Relaxed structures from a DFT study of these cases:
- an O vacancy with 2 N in place of 2 O beside it near the interface of amorphous HfO2 on amorphous InGaZn4O7
- an O vacancy near the interface of amorphous HfO2 on amorphous InGaZn4O7

They can include metastable forms and reference structures, such as a clean host or a free molecule. Learned potentials proposed many of the starting structures, and made any amorphous part.

A periodic cell (Ga11Hf40In11N2O154Zn44, charge +3, net moment 1 μB), relaxed in HSE06:
262
Lattice="11 0 0 0 11 0 0 0 26.5684" pbc="T T T"
O 4.378 8.631 0.139
O 10.982 7.166 0.538
O 2.945 6.514 0.632
O 9.711 9.512 0.848
In 1.408 2.568 0.872
O 6.763 8.939 0.934
Zn 7.359 7.078 1.098
O 1.911 10.041 1.103
Zn 0.056 10.857 1.13
O 6.164 5.54 1.296
Zn 5.912 1.801 1.4
O 1.276 4.521 1.469
Zn 2.883 8.378 1.453
O 5.208 10.968 1.544
In 7.952 10.487 1.585
Zn 4.409 6.016 1.96
Zn 3.353 0.108 2.116
O 10.838 1.592 2.08
O 7.815 1.418 2.247
Zn 10.138 7.869 2.183
O 2.591 1.855 2.456
Zn 5.534 9.108 2.53
O 5.37 3.219 2.557
O 8.864 4.112 2.724
Zn 6.881 4.372 2.711
Ga 9.258 2.353 2.817
O 8.412 7.215 2.808
O 4.189 7.802 2.893
Zn 1.474 5.17 3.233
O 3.462 5.391 3.59
O 7.021 9.927 3.61
In 3.728 3.182 3.73
O 0.075 6.465 3.699
Zn 0.97 1.826 3.75
O 10.236 9.144 3.936
O 3.905 10.57 3.994
In 9.018 5.672 4.177
Zn 5.715 0.155 4.444
O 1.716 3.499 4.435
Zn 8.176 8.614 4.441
O 9.899 1.856 4.542
O 7.059 4.857 4.643
Ga 3.565 7.007 4.627
O 2.141 8.345 4.577
Zn 10.081 10.92 4.738
Ga 0.364 7.914 4.805
O 1.226 0.286 5.104
O 5.008 2.032 5.05
Ga 2.687 10.014 5.189
Zn 6.354 3.331 5.514
O 8.262 7.16 5.736
O 4.999 7.363 5.764
Zn 0.996 4.624 5.898
O 10.003 4.925 5.943
Zn 9.512 3.015 6.146
O 2.337 6.048 6.126
Zn 6.5 6.12 6.1
O 8.847 10.415 6.142
O 5.926 10.775 6.464
O 0.068 7.899 6.625
Ga 1.16 1.308 6.668
Zn 4.647 1.327 6.811
O 7.713 2.381 6.796
O 5.361 4.465 6.906
Zn 5.259 8.912 6.899
O 3.176 9.469 6.933
Ga 7.611 0.472 6.978
O 0.409 2.934 6.955
Zn 3.692 5.292 7.322
Zn 10.101 9.525 7.344
O 2.83 1.108 7.411
In 9.441 6.489 7.423
Zn 1.94 7.667 7.5
O 0.176 0.169 7.753
O 7.599 5.521 8.096
In 6.548 3.651 8.486
Ga 2.554 10.474 8.521
O 5.192 2.011 8.589
O 3.418 6.828 8.596
Zn 0.583 3.871 8.73
O 6.137 8.291 8.727
O 9.318 8.361 8.742
O 7.612 0.189 8.784
O 2.551 4.118 8.875
O 10.65 5.558 8.929
O 1.505 8.996 9.026
Zn 3.262 2.341 9.23
Ga 0.164 0.916 9.451
Zn 4.29 8.327 9.517
Zn 5.706 0.409 9.555
O 4.09 10.276 9.682
O 1.965 0.814 9.828
O 10.58 2.586 9.824
In 6.793 6.427 9.785
In 7.707 9.303 9.891
O 5.354 4.91 10.078
In 3.309 5.554 10.259
In 10.848 8.836 10.254
O 10.011 10.895 10.395
Zn 8.158 1.264 10.516
O 7.307 3.042 10.508
Ga 10.334 5.748 10.728
O 8.485 5.943 11.039
O 6.832 10.855 11.124
O 3.883 2.177 11.157
O 0.529 7.071 11.266
O 3.718 7.479 11.265
Zn 5.495 3.31 11.376
O 6.617 7.786 11.399
O 9.098 8.807 11.475
In 3.248 0.134 11.602
Zn 10.563 2.431 11.77
Zn 8.343 4.144 11.823
Zn 2.12 8.281 12.029
O 1.501 10.065 12.049
N 10.408 4.363 12.145
O 2.644 4.941 12.116
Zn 9.477 10.546 12.28
Zn 2.552 2.95 12.402
Ga 5.103 7.945 12.42
O 8.95 1.459 12.512
Zn 8.273 7.453 12.59
O 4.576 9.686 12.746
O 0.963 1.895 12.947
Zn 1.141 5.939 12.996
Zn 6.293 10.616 12.962
O 5.168 3.886 13.209
N 10.955 4.5 13.383
O 3.535 0.941 13.62
O 6.308 1.456 13.69
O 8.014 4.005 13.77
Zn 3.712 5.192 13.816
O 5.388 6.799 13.84
O 1.6 7.617 13.774
Zn 0.945 10.942 13.782
Ga 7.988 2.143 13.966
O 10.073 9.932 13.987
O 9.27 6.771 14.131
O 7.268 9.128 14.104
Zn 6.319 4.979 14.324
O 2.809 3.347 14.404
Zn 10.693 8.078 14.377
Hf 4.65 2.326 14.598
Zn 3.799 10.428 14.757
Hf 0.816 2.877 14.873
O 1.889 9.874 15.243
Hf 9.085 5.172 15.446
Hf 8.555 10.168 15.389
O 0.585 1.035 15.498
O 8.401 1.164 15.529
O 3.004 5.945 15.487
O 4.303 8.716 15.456
Hf 6.09 7.924 15.556
O 7.175 6.121 15.75
Hf 2.374 7.87 15.704
O 10.083 3.406 15.799
O 4.991 4.046 15.921
O 4.927 0.938 16.092
O 0.454 7.469 16.162
O 7.73 3.818 16.352
O 9.905 9.48 16.587
O 6.868 9.624 16.564
O 1.645 3.463 16.734
Hf 3.249 4.635 17.015
Hf 0.997 10.607 17
O 5.258 6.901 17.224
Hf 8.865 2.372 17.326
O 9.543 5.925 17.352
Hf 6.444 4.968 17.495
Hf 5.933 0.18 17.59
O 2.489 8.806 17.563
Hf 10.347 7.756 17.799
O 2.127 0.897 17.879
O 10.443 0.936 17.948
O 7.794 0.712 18.311
O 2.811 6.173 18.265
O 4.787 4.267 18.423
Hf 0.98 2.396 18.456
O 10.167 3.42 18.514
Hf 4.018 7.859 18.537
O 7.598 3.395 18.719
O 0.194 9.559 18.718
O 4.864 9.893 18.651
O 8.706 8.653 18.763
O 7.408 6.034 18.923
O 5.268 1.556 19.159
O 2.321 3.823 19.177
Hf 9.032 4.894 19.431
O 0.487 7.113 19.398
Hf 9.458 10.587 19.435
O 5.573 7.624 19.896
Hf 4.171 3.257 20.082
Hf 1.805 5.651 20.11
Hf 7.634 7.788 20.238
O 2.479 10.421 20.257
O 2.947 7.603 20.424
Hf 1.169 8.877 20.439
Hf 4.426 10.968 20.367
O 9.097 1.326 20.533
O 0.858 1.985 20.458
Hf 7.212 2.098 20.481
O 10.903 4.744 20.658
O 8.972 6.473 20.869
O 10.908 10.448 21.001
O 6.334 0.343 21.133
O 5.859 3.542 21.061
O 8.519 3.797 21.057
O 3.522 4.963 21.142
O 8.515 9.579 21.074
O 3.502 1.6 21.198
Hf 10.284 2.741 21.485
Hf 1.71 0.628 21.849
Hf 4.757 7.527 21.751
O 4.648 9.59 21.875
O 10.867 7.993 22.047
O 6.756 8.168 22.164
O 1.412 6.017 22.257
Hf 10.208 5.91 22.424
O 1.775 9.547 22.465
O 5.823 5.99 22.605
O 7.405 2.266 22.678
Hf 9.861 9.848 22.749
O 10.925 1.237 22.814
Hf 6.477 10.176 22.789
Hf 6.655 4.146 22.92
O 1.892 3.227 23.022
Hf 3.021 4.759 23.139
O 10.4 3.931 23.152
O 3.511 7.216 23.315
O 8.335 5.55 23.413
Hf 1.478 7.815 23.445
O 8.279 10.882 23.494
O 4.694 3.599 23.639
O 8.847 8.338 23.799
O 2.287 0.796 23.881
Hf 7.146 7.142 24.091
O 5.686 0.532 24.169
Hf 0.587 2.426 24.47
O 10.964 6.717 24.481
O 5.963 8.863 24.496
O 0.022 9.573 24.535
Hf 7.723 1.524 24.637
Hf 4.067 1.959 24.813
O 9.553 2.068 24.946
O 7.304 3.643 24.901
Zn 9.239 4.136 24.869
O 2.504 5.643 24.897
O 5.638 6.149 25.226
O 2.256 8.473 25.196
Hf 3.93 7.169 25.446
Hf 1.94 10.463 25.44
O 2.438 2.829 25.636
Hf 9.891 8.139 25.615
O 0.044 4.058 25.737
O 3.764 0.163 25.871
O 8.232 7.055 25.898
O 0.718 0.942 26.12
Hf 5.575 10.165 26.096
Zn 5.98 4.431 26.202
O 7.303 0.327 26.26
O 5.269 2.583 26.253
Hf 1.101 5.663 26.39

A periodic cell (Ga11Hf40In11N2O154Zn44, charge +2), relaxed in HSE06:
262
Lattice="11 0 0 0 11 0 0 0 26.5684" pbc="T T T"
O 4.371 8.519 0.214
O 10.934 7.049 0.51
O 2.933 6.417 0.651
O 9.711 9.438 0.828
In 1.406 2.453 0.867
O 6.727 8.927 1.005
Zn 7.318 7.062 1.117
Zn 0.167 10.719 1.057
O 6.136 5.508 1.303
Zn 5.864 1.761 1.486
O 1.218 4.426 1.472
Zn 2.827 8.303 1.486
O 5.111 10.949 1.529
O 1.842 9.905 1.564
In 7.992 10.458 1.561
O 10.823 1.531 2.033
Zn 4.402 6.011 2.009
Zn 3.272 0.039 2.233
O 7.817 1.406 2.191
Zn 10.161 7.862 2.159
O 2.573 1.849 2.507
O 5.364 3.204 2.627
Zn 5.502 9.128 2.606
O 8.845 4.115 2.721
Zn 6.869 4.365 2.728
Ga 9.262 2.354 2.76
O 8.413 7.235 2.785
O 4.188 7.785 2.948
Zn 1.44 5.175 3.204
O 3.417 5.404 3.627
O 7.005 9.988 3.617
O 0.09 6.545 3.669
Zn 0.934 1.848 3.753
In 3.686 3.204 3.762
O 10.195 9.212 3.932
O 3.937 10.606 4.081
In 8.999 5.718 4.153
Zn 8.182 8.675 4.404
Zn 5.732 0.216 4.507
O 9.9 1.926 4.518
O 1.666 3.533 4.46
O 7.038 4.922 4.643
Ga 3.539 7.043 4.672
O 2.135 8.415 4.662
Zn 10.068 10.984 4.736
Ga 0.346 8.003 4.792
O 4.979 2.094 5.09
O 1.193 0.357 5.208
Ga 2.672 10.095 5.244
Zn 6.304 3.417 5.522
O 8.247 7.244 5.691
O 4.978 7.423 5.802
Zn 0.985 4.721 5.901
O 9.987 5.025 5.907
Zn 9.505 3.119 6.124
Zn 6.485 6.194 6.103
O 2.323 6.133 6.17
O 8.863 10.54 6.173
O 5.944 10.888 6.505
O 0.029 8.031 6.616
Ga 1.092 1.448 6.739
O 7.71 2.499 6.81
Zn 4.625 1.414 6.852
O 5.288 4.519 6.919
Zn 5.236 9.014 6.893
Ga 7.63 0.584 7.019
O 0.389 3.108 7.028
O 3.231 9.603 6.97
O 2.786 1.245 7.441
Zn 3.653 5.386 7.408
In 9.404 6.646 7.379
Zn 10.154 9.724 7.394
Zn 1.898 7.788 7.515
O 10.987 0.526 7.891
O 7.51 5.662 7.965
In 6.545 3.753 8.461
Ga 2.574 10.643 8.532
O 5.163 2.132 8.617
O 3.341 6.959 8.673
O 6.072 8.45 8.7
O 9.273 8.556 8.743
O 7.604 0.334 8.825
Zn 0.586 4.079 8.782
O 2.552 4.267 8.928
O 10.599 5.721 8.868
O 1.386 9.266 8.853
Zn 3.249 2.489 9.289
Zn 5.716 0.56 9.586
Ga 0.18 1.248 9.62
In 6.644 6.59 9.637
Zn 4.239 8.446 9.559
O 4.088 10.393 9.7
O 1.976 0.953 9.879
In 7.663 9.452 9.916
O 5.289 5.04 10.083
O 10.817 2.947 10.211
In 10.816 9.158 10.202
In 3.241 5.679 10.364
O 10.008 0.173 10.476
O 7.323 3.197 10.488
Zn 8.184 1.418 10.637
Ga 10.263 6.123 10.628
O 8.369 6.136 10.734
O 0.562 7.392 10.972
O 6.823 0.039 11.162
O 3.885 2.279 11.185
Zn 5.498 3.411 11.345
O 6.562 7.955 11.316
O 3.699 7.59 11.352
O 9.082 9.039 11.5
In 3.304 0.211 11.604
Zn 8.298 4.435 11.748
Zn 1.978 8.284 12.049
O 1.537 10.173 12.072
Zn 10.56 3.021 12.159
O 2.522 4.961 12.213
N 10.212 5.228 12.357
Zn 8.255 7.504 12.382
Zn 9.544 10.748 12.36
Ga 5.129 8.113 12.458
O 9.081 1.685 12.567
Zn 2.66 2.954 12.62
O 4.594 9.858 12.761
Zn 6.349 10.755 13.009
O 5.057 3.966 13.161
Zn 0.961 5.691 13.201
O 0.908 2.178 13.324
N 9.556 6.268 13.349
O 3.525 1.134 13.602
O 6.416 1.614 13.704
O 7.965 4.081 13.698
Zn 1.005 0.037 13.769
Zn 3.702 5.35 13.786
O 5.467 6.83 13.774
O 1.509 7.534 13.764
O 7.165 9.156 13.979
O 10.184 10.032 14.039
Ga 8.172 2.232 14.105
Zn 6.338 5.033 14.151
Zn 10.572 7.977 14.211
Hf 4.772 2.384 14.614
O 2.901 3.493 14.682
Zn 3.935 10.573 14.804
O 0.356 4.953 14.953
Hf 0.874 3.043 15.237
Hf 9.303 5.207 15.198
O 9.625 3.147 15.35
O 4.408 8.733 15.305
O 2.009 10.2 15.253
Hf 8.57 9.938 15.362
O 3.136 6.12 15.508
Hf 6.223 7.849 15.52
O 8.239 0.979 15.563
O 8.926 7.886 15.646
Hf 2.467 8.047 15.572
O 7.263 5.864 15.703
O 5.226 4.007 15.894
O 4.949 0.909 16.069
O 0.228 1.303 16.135
O 0.515 8.25 16.152
O 6.817 9.583 16.542
Hf 3.432 4.627 16.844
O 1.955 3.321 16.968
O 9.718 10.05 16.975
Hf 0.891 10.488 17.035
Hf 9.266 1.942 17.142
O 9.725 5.829 17.201
O 5.366 6.851 17.16
O 7.899 3.49 17.482
Hf 6.543 4.938 17.456
Hf 10.058 7.814 17.454
O 2.669 8.661 17.505
Hf 5.989 0.123 17.568
O 2.134 0.626 18.029
O 10.49 3.378 18.053
O 2.932 5.961 18.302
O 4.878 4.16 18.385
O 7.807 0.697 18.46
O 10.497 0.871 18.471
Hf 4.065 7.681 18.503
Hf 1.117 2.223 18.588
O 8.577 8.473 18.711
O 0.174 9.285 18.68
O 4.942 9.81 18.654
O 7.595 5.834 18.898
Hf 9.421 4.832 19.119
O 5.349 1.459 19.183
O 0.429 6.83 19.339
Hf 9.426 10.375 19.405
O 2.347 3.623 19.48
O 5.619 7.394 19.871
Hf 4.256 3.181 20.083
Hf 1.824 5.5 20.108
O 8.644 3.292 20.17
Hf 7.675 7.544 20.269
Hf 1.096 8.614 20.326
Hf 7.22 1.776 20.435
O 2.921 7.47 20.397
O 2.469 10.155 20.403
Hf 4.391 10.81 20.351
O 0.729 1.876 20.586
O 10.894 4.539 20.632
O 8.986 0.835 20.81
O 8.993 6.206 20.91
O 8.629 9.233 21.045
O 10.995 10.237 21.006
O 3.453 1.484 21.064
O 5.983 3.33 21.085
O 3.68 4.973 21.176
O 6.227 0.224 21.276
Hf 10.053 2.497 21.511
Hf 4.742 7.283 21.694
Hf 1.656 0.508 21.796
O 4.613 9.378 21.826
O 10.995 7.895 22.037
O 1.428 5.879 22.226
O 6.71 8.014 22.185
Hf 10.244 5.747 22.414
O 7.821 2.357 22.559
O 5.857 5.812 22.611
Hf 9.816 9.739 22.697
O 10.889 1.034 22.887
O 1.805 9.61 22.944
Hf 6.305 9.996 22.892
O 1.821 3.284 23.041
Hf 6.583 3.971 22.985
O 10.3 3.778 23.081
Hf 3.05 4.694 23.149
O 3.538 7.122 23.315
O 8.17 10.713 23.428
O 8.306 5.363 23.474
Hf 1.508 7.633 23.483
O 4.66 3.423 23.626
O 2.353 0.947 23.746
O 8.841 8.151 23.739
Hf 7.132 6.997 24.074
O 5.674 0.507 24.175
Hf 0.595 2.373 24.439
O 10.954 6.604 24.453
Hf 7.787 1.349 24.616
O 5.879 8.736 24.564
O 10.848 9.504 24.578
Zn 9.177 4.002 24.849
Hf 4.033 1.85 24.884
O 7.207 3.406 24.92
O 2.466 5.622 24.872
Hf 1.85 10.359 24.945
O 9.565 1.957 25.001
O 5.587 5.994 25.206
O 2.2 8.356 25.261
Hf 3.929 7.104 25.483
O 2.4 2.802 25.648
Hf 9.852 8.031 25.599
O 0.001 3.996 25.684
O 3.655 10.959 25.734
O 8.151 7.01 25.904
O 0.813 0.777 26.016
O 7.295 0.212 26.228
Hf 5.499 10.087 26.178
Zn 5.92 4.325 26.252
O 5.146 2.52 26.37
Hf 1.08 5.565 26.393

A periodic cell (Ga11Hf40In11N2O154Zn44, charge +2, net moment 2 μB), relaxed in HSE06:
262
Lattice="11 0 0 0 11 0 0 0 26.5684" pbc="T T T"
O 4.36 8.544 0.223
O 10.93 7.065 0.523
O 2.929 6.427 0.668
O 9.708 9.451 0.833
In 1.431 2.449 0.867
O 6.732 8.925 0.989
Zn 7.325 7.061 1.123
Zn 0.17 10.723 1.055
O 6.148 5.509 1.317
Zn 5.879 1.76 1.474
O 1.22 4.417 1.471
Zn 2.829 8.304 1.512
O 5.126 10.949 1.542
O 1.841 9.906 1.574
In 7.985 10.459 1.563
O 10.838 1.527 2.022
Zn 4.407 5.997 2.006
Zn 3.287 0.025 2.23
O 7.818 1.399 2.209
Zn 10.159 7.87 2.169
O 2.597 1.835 2.494
O 5.375 3.198 2.619
Zn 5.512 9.108 2.594
O 8.861 4.094 2.705
Zn 6.885 4.348 2.725
Ga 9.277 2.335 2.756
O 8.418 7.217 2.792
O 4.207 7.762 2.948
Zn 1.454 5.143 3.209
O 3.43 5.375 3.623
O 7.023 9.958 3.61
Zn 0.952 1.815 3.734
O 0.095 6.495 3.671
In 3.707 3.179 3.761
O 10.215 9.161 3.927
In 9.018 5.682 4.139
O 3.954 10.563 4.073
O 1.688 3.494 4.449
Zn 8.188 8.643 4.412
Zn 5.745 0.182 4.489
O 9.915 1.875 4.503
O 7.063 4.878 4.643
O 2.152 8.357 4.63
Ga 3.558 7.001 4.668
Zn 10.089 10.937 4.721
Ga 0.367 7.951 4.785
O 1.223 0.3 5.146
O 5 2.056 5.081
Ga 2.69 10.029 5.223
Zn 6.337 3.366 5.519
O 8.249 7.197 5.694
O 4.993 7.375 5.796
Zn 0.996 4.667 5.893
O 10.001 4.962 5.889
Zn 9.521 3.056 6.107
Zn 6.496 6.144 6.1
O 8.866 10.466 6.141
O 2.338 6.075 6.174
O 5.948 10.826 6.489
O 0.055 7.97 6.605
Ga 1.141 1.366 6.684
Zn 4.641 1.354 6.834
O 7.727 2.433 6.785
O 5.334 4.495 6.916
Zn 5.252 8.953 6.898
Ga 7.637 0.523 6.982
O 0.406 3.006 6.977
O 3.215 9.514 6.957
In 9.426 6.581 7.346
O 2.813 1.159 7.425
Zn 3.674 5.324 7.406
Zn 10.133 9.617 7.369
Zn 1.911 7.7 7.536
O 0.093 0.333 7.805
O 7.575 5.59 8.027
In 6.551 3.704 8.473
Ga 2.596 10.537 8.524
O 5.183 2.074 8.595
Zn 0.624 3.975 8.733
O 3.376 6.876 8.685
O 6.11 8.368 8.684
O 7.637 0.266 8.787
O 10.691 5.675 8.77
O 9.312 8.463 8.753
O 2.587 4.189 8.912
O 1.458 9.125 8.953
Zn 3.273 2.408 9.273
Ga 0.217 1.068 9.506
Zn 5.729 0.503 9.567
Zn 4.282 8.369 9.563
In 6.723 6.526 9.688
O 4.123 10.32 9.676
O 2.012 0.86 9.864
In 7.681 9.399 9.886
O 10.774 2.748 9.99
O 5.349 4.975 10.098
In 10.847 9.057 10.258
In 3.301 5.592 10.367
O 10.037 0.092 10.461
Zn 8.218 1.347 10.547
O 7.338 3.12 10.467
Ga 10.284 5.995 10.515
O 8.447 6.112 10.869
O 6.839 0.011 11.127
O 0.484 7.26 11.136
O 3.901 2.24 11.181
O 6.586 7.93 11.296
Zn 5.53 3.361 11.404
O 3.751 7.521 11.356
O 9.08 9.007 11.472
In 3.311 0.147 11.599
Zn 8.421 4.294 11.655
N 10.494 4.629 11.86
Zn 10.619 2.664 11.964
Zn 2.052 8.206 12.048
O 1.539 10.071 12.044
O 2.504 4.933 12.182
Zn 9.456 10.683 12.358
Zn 8.21 7.588 12.466
Ga 5.164 8.113 12.459
O 9.034 1.604 12.56
Zn 2.627 2.902 12.552
O 4.614 9.841 12.706
Zn 0.81 5.703 12.985
Zn 6.307 10.844 12.981
O 5.065 4.042 13.195
O 0.903 1.998 13.28
O 3.581 1.069 13.598
O 8.062 4.153 13.597
O 6.401 1.712 13.68
Zn 1 10.981 13.723
N 9.324 6.798 13.85
O 5.628 6.935 13.803
O 1.543 7.487 13.768
Zn 3.553 5.244 13.864
O 7.179 9.31 13.945
Zn 6.412 5.134 14.008
Ga 8.17 2.293 14.081
O 10.145 10.083 14.072
Zn 10.696 8.137 14.233
O 2.827 3.414 14.518
Hf 4.731 2.425 14.623
O 0.266 4.918 14.727
Zn 3.921 10.575 14.86
Hf 0.834 3.02 15.13
O 9.591 3.144 15.349
Hf 9.294 5.215 15.286
O 4.365 8.729 15.3
O 1.96 10.183 15.251
Hf 8.477 10.075 15.368
O 8.148 1.085 15.608
O 3.102 6.073 15.584
Hf 6.3 7.892 15.563
Hf 2.461 8.021 15.593
O 7.235 5.791 15.694
O 8.477 8.059 15.945
O 5.096 3.999 15.986
O 4.879 0.999 16.105
O 0.43 8.243 16.142
O 0.212 1.362 16.181
O 6.681 9.764 16.508
O 1.888 3.372 16.854
O 9.726 10.135 16.927
Hf 3.39 4.646 17.015
Hf 0.879 10.502 17.032
Hf 9.246 1.987 17.173
O 9.746 5.918 17.175
O 5.398 6.944 17.19
Hf 9.903 7.944 17.427
O 7.924 3.59 17.53
Hf 6.519 4.994 17.468
O 2.615 8.704 17.514
Hf 5.948 0.242 17.593
O 2.125 0.661 18.006
O 10.467 3.442 18.065
O 2.949 6.077 18.359
O 7.793 0.791 18.493
O 10.477 0.932 18.506
Hf 1.111 2.267 18.518
O 4.904 4.25 18.479
Hf 4.083 7.794 18.516
O 0.118 9.324 18.685
O 4.91 9.893 18.678
O 8.516 8.621 18.774
O 7.61 5.942 18.869
Hf 9.394 4.882 19.123
O 5.326 1.538 19.242
O 2.388 3.707 19.318
O 0.448 6.879 19.422
Hf 9.413 10.462 19.467
O 5.609 7.464 19.898
Hf 4.244 3.229 20.128
Hf 1.822 5.557 20.125
O 8.633 3.376 20.222
Hf 7.661 7.615 20.3
Hf 1.081 8.663 20.33
O 2.922 7.539 20.438
O 2.467 10.213 20.41
Hf 4.391 10.869 20.392
Hf 7.214 1.855 20.501
O 0.787 1.946 20.552
O 10.9 4.572 20.627
O 8.997 0.931 20.85
O 8.995 6.267 20.9
O 10.984 10.296 21.017
O 3.454 1.539 21.114
O 5.974 3.417 21.107
O 8.604 9.312 21.112
O 3.627 4.973 21.201
O 6.249 0.253 21.28
Hf 10.122 2.575 21.477
Hf 4.723 7.364 21.724
Hf 1.658 0.559 21.803
O 4.612 9.443 21.871
O 10.978 7.953 22.053
O 1.407 5.922 22.245
O 6.705 8.055 22.201
Hf 10.229 5.798 22.417
O 7.726 2.383 22.606
O 5.817 5.871 22.629
Hf 9.826 9.791 22.73
O 10.898 1.102 22.873
Hf 6.349 10.037 22.901
O 1.787 3.315 23.034
Hf 6.557 4.034 23.016
O 1.79 9.655 22.951
O 10.271 3.829 23.073
Hf 3.02 4.724 23.172
O 3.516 7.154 23.336
O 8.285 5.417 23.462
Hf 1.489 7.676 23.493
O 8.19 10.776 23.467
O 4.639 3.465 23.647
O 2.357 0.981 23.755
O 8.819 8.213 23.771
Hf 7.119 7.039 24.097
O 5.671 0.533 24.184
Hf 0.58 2.406 24.449
O 10.933 6.644 24.452
Hf 7.768 1.408 24.636
O 5.884 8.773 24.569
O 10.852 9.537 24.602
Hf 4.033 1.873 24.887
Zn 9.168 4.054 24.851
O 2.445 5.651 24.891
O 9.558 1.997 25.003
O 7.213 3.474 24.952
Hf 1.855 10.39 24.952
O 5.576 6.029 25.226
O 2.192 8.388 25.271
Hf 3.909 7.127 25.499
O 2.397 2.838 25.643
Hf 9.845 8.059 25.613
O 10.987 4.036 25.674
O 3.652 10.991 25.753
O 8.157 7.009 25.912
O 0.811 0.804 26.019
O 7.28 0.249 26.246
Hf 5.497 10.109 26.179
Zn 5.922 4.35 26.269
O 5.152 2.537 26.37
Hf 1.07 5.578 26.413
